Relaxed structures: R-3m SnSb2Te4(0001) on P-6m2 GaSe(0001)

3 cells of SnSb2Te4(0001) on 4 of GaSe(0001), with [1-100] along [11-20]; the film is strained by +0.2% and +0.2% in the plane and −0.2% along its normal. The learned potential PET-MAD placed the film on the substrate, for up to three pairs of terminations. DFT then relaxed up to 6 Å on each side of the interface, with the rest of the substrate held and the rest of the film rigid, and the same atoms of each slab alone.

The interface (32 Ga, 12 Sb, 32 Se, 6 Sn and 24 Te atoms), relaxed in r2SCAN+rVV10:
106
Lattice="7.5196 0 0 -3.7598 6.5122 0 0 0 71.68" pbc="T T F"
Se -0.001 0.003 7.137
Se 3.759 0.003 7.137
Se -1.881 3.259 7.137
Se 1.879 3.259 7.137
Ga -0.002 2.173 8.299
Ga 3.758 2.173 8.299
Ga -1.882 5.429 8.299
Ga 1.878 5.429 8.299
Ga 0.001 2.171 10.739
Ga 3.761 2.171 10.739
Ga -1.879 5.427 10.739
Ga 1.881 5.427 10.739
Se 0 0 11.9
Se 3.76 0 11.9
Se -1.88 3.256 11.9
Se 1.88 3.256 11.9
Se 1.88 1.085 15.167
Se 5.64 1.085 15.167
Se 0 4.341 15.167
Se 3.76 4.341 15.167
Ga 0 0 16.325
Ga 3.76 0 16.325
Ga -1.88 3.256 16.325
Ga 1.88 3.256 16.325
Ga 0 0 18.757
Ga 3.76 0 18.757
Ga -1.88 3.256 18.757
Ga 1.88 3.256 18.757
Se 1.88 1.085 19.915
Se 5.64 1.085 19.915
Se 0 4.341 19.915
Se 3.76 4.341 19.915
Se 0 0 23.182
Se 3.76 0 23.182
Se -1.88 3.256 23.182
Se 1.88 3.256 23.182
Ga 0 2.171 24.34
Ga 3.76 2.171 24.34
Ga -1.88 5.427 24.34
Ga 1.88 5.427 24.34
Ga 0 2.171 26.771
Ga 3.76 2.171 26.771
Ga -1.88 5.427 26.771
Ga 1.88 5.427 26.771
Se 0 0 27.928
Se 3.76 0 27.928
Se -1.88 3.256 27.928
Se 1.88 3.256 27.928
Se 1.88 1.085 31.195
Se 5.64 1.085 31.195
Se 0 4.341 31.195
Se 3.76 4.341 31.195
Ga 0.001 0.001 32.347
Ga -1.876 3.255 32.351
Ga 1.879 3.259 32.353
Ga -0.004 6.51 32.352
Ga 0.002 0.001 34.776
Ga -1.865 3.246 34.782
Ga 1.882 3.268 34.785
Ga -0.016 6.502 34.785
Se 1.871 1.099 35.938
Se 5.629 1.067 35.928
Se 3.781 4.342 35.928
Se 0.002 4.338 35.961
Te -1.152 2.076 39.487
Te 2.552 4.213 39.488
Te -1.155 6.359 39.48
Sb 3.84 2.044 41.13
Sb 0.081 4.216 41.142
Sb -3.677 6.388 41.13
Te 1.34 2.031 43.102
Te 5.077 4.214 43.105
Te 1.341 6.398 43.105
Sn -1.174 2.043 44.993
Sn 2.586 4.214 44.993
Sn -1.174 6.384 44.993
Te 3.839 2.043 46.87
Te 0.08 4.214 46.87
Te -3.68 6.384 46.87
Sb 1.333 2.043 48.84
Sb -2.427 4.214 48.84
Sb 1.333 6.384 48.84
Te -1.174 2.043 50.494
Te 2.586 4.214 50.494
Te -1.174 6.384 50.494
Te 3.839 2.043 53.563
Te 0.08 4.214 53.563
Te -3.68 6.384 53.563
Sb 1.333 2.043 55.217
Sb -2.427 4.214 55.217
Sb 1.333 6.384 55.217
Te -1.174 2.043 57.188
Te 2.586 4.214 57.188
Te -1.174 6.384 57.188
Sn 3.839 2.043 59.064
Sn 0.08 4.214 59.064
Sn -3.68 6.384 59.064
Te 1.331 2.044 60.935
Te -2.429 4.215 60.935
Te 1.331 6.386 60.935
Sb -1.174 2.048 62.913
Sb 2.586 4.218 62.913
Sb -1.174 6.389 62.913
Te 3.838 2.043 64.572
Te 0.078 4.214 64.572
Te -3.682 6.385 64.572

The strained slab of R-3m SnSb2Te4(0001) alone (12 Sb, 6 Sn and 24 Te atoms), relaxed in r2SCAN+rVV10:
42
Lattice="7.5196 0 0 -3.7598 6.5122 0 0 0 38.4" pbc="T T F"
Te -1.172 2.044 6.656
Te 2.587 4.214 6.656
Te -1.172 6.385 6.656
Sb 3.841 2.044 8.301
Sb 0.081 4.215 8.303
Sb -3.679 6.385 8.302
Te 1.333 2.042 10.277
Te -2.427 4.212 10.277
Te 1.333 6.383 10.277
Sn -1.173 2.04 12.16
Sn 2.586 4.211 12.16
Sn -1.173 6.382 12.16
Te 3.84 2.04 14.037
Te 0.08 4.211 14.037
Te -3.68 6.382 14.037
Sb 1.333 2.04 16.007
Sb -2.427 4.211 16.007
Sb 1.333 6.382 16.007
Te -1.173 2.04 17.661
Te 2.586 4.211 17.661
Te -1.173 6.382 17.661
Te 3.84 2.04 20.731
Te 0.08 4.211 20.731
Te -3.68 6.382 20.731
Sb 1.333 2.04 22.384
Sb -2.427 4.211 22.384
Sb 1.333 6.382 22.384
Te -1.173 2.04 24.355
Te 2.586 4.211 24.355
Te -1.173 6.382 24.355
Sn 3.84 2.04 26.231
Sn 0.08 4.211 26.231
Sn -3.68 6.382 26.231
Te 1.331 2.042 28.102
Te -2.429 4.212 28.102
Te 1.331 6.383 28.102
Sb -1.174 2.045 30.08
Sb 2.586 4.216 30.08
Sb -1.174 6.386 30.08
Te 3.838 2.041 31.739
Te 0.078 4.211 31.739
Te -3.682 6.382 31.739

The interface (32 Ga, 12 Sb, 32 Se, 6 Sn and 24 Te atoms), relaxed in r2SCAN+rVV10:
106
Lattice="7.5196 0 0 -3.7598 6.5122 0 0 0 71.68" pbc="T T F"
Se 1.879 1.089 7.136
Se 5.638 1.089 7.136
Se -0.001 4.345 7.136
Se 3.759 4.345 7.136
Ga 3.757 0.003 8.298
Ga 7.517 0.003 8.298
Ga 1.877 3.259 8.298
Ga 5.637 3.259 8.298
Ga 0.001 0 10.739
Ga 3.761 0 10.739
Ga -1.879 3.256 10.739
Ga 1.881 3.256 10.739
Se 1.88 1.085 11.899
Se 5.64 1.085 11.899
Se 0 4.341 11.899
Se 3.76 4.341 11.899
Se 0 0 15.166
Se 3.76 0 15.166
Se -1.88 3.256 15.166
Se 1.88 3.256 15.166
Ga 0 2.171 16.323
Ga 3.76 2.171 16.323
Ga -1.88 5.427 16.323
Ga 1.88 5.427 16.323
Ga 0 2.171 18.755
Ga 3.76 2.171 18.755
Ga -1.88 5.427 18.755
Ga 1.88 5.427 18.755
Se 0 0 19.912
Se 3.76 0 19.912
Se -1.88 3.256 19.912
Se 1.88 3.256 19.912
Se 1.88 1.085 23.179
Se 5.64 1.085 23.179
Se 0 4.341 23.179
Se 3.76 4.341 23.179
Ga 0 0 24.337
Ga 3.76 0 24.337
Ga -1.88 3.256 24.337
Ga 1.88 3.256 24.337
Ga 0 0 26.769
Ga 3.76 0 26.769
Ga -1.88 3.256 26.769
Ga 1.88 3.256 26.769
Se 1.88 1.085 27.927
Se 5.64 1.085 27.927
Se 0 4.341 27.927
Se 3.76 4.341 27.927
Se 0 0 31.194
Se 3.76 0 31.194
Se -1.88 3.256 31.194
Se 1.88 3.256 31.194
Ga 3.759 2.176 32.349
Ga -1.882 5.426 32.346
Ga 0.004 2.169 32.352
Ga 1.879 5.426 32.351
Ga 0.016 2.163 34.786
Ga 3.76 2.193 34.779
Ga -1.886 5.424 34.775
Ga 1.874 5.425 34.783
Se 3.747 0.018 35.915
Se -1.861 3.253 35.934
Se 3.755 6.5 35.944
Se 1.881 3.263 35.96
Te 0.6 1.487 39.477
Te 4.318 3.639 39.484
Te 0.612 5.775 39.498
Sb 5.607 1.465 41.13
Sb 1.844 3.632 41.141
Sb -1.92 5.805 41.13
Te 3.103 1.449 43.106
Te -0.678 3.634 43.103
Te 3.101 5.814 43.099
Sn 0.589 1.461 44.993
Sn 4.348 3.632 44.993
Sn 0.589 5.803 44.993
Te 5.602 1.461 46.869
Te 1.842 3.632 46.869
Te -1.918 5.803 46.869
Sb 3.095 1.461 48.84
Sb -0.665 3.632 48.84
Sb 3.095 5.803 48.84
Te 0.589 1.461 50.494
Te 4.348 3.632 50.494
Te 0.589 5.803 50.494
Te 5.602 1.461 53.563
Te 1.842 3.632 53.563
Te -1.918 5.803 53.563
Sb 3.095 1.461 55.217
Sb -0.665 3.632 55.217
Sb 3.095 5.803 55.217
Te 0.589 1.461 57.187
Te 4.348 3.632 57.187
Te 0.589 5.803 57.187
Sn 5.602 1.461 59.064
Sn 1.842 3.632 59.064
Sn -1.918 5.803 59.064
Te 3.093 1.462 60.934
Te -0.667 3.633 60.934
Te 3.093 5.804 60.934
Sb 0.588 1.466 62.912
Sb 4.348 3.636 62.912
Sb 0.588 5.807 62.912
Te 5.6 1.461 64.571
Te 1.84 3.632 64.571
Te -1.919 5.803 64.571
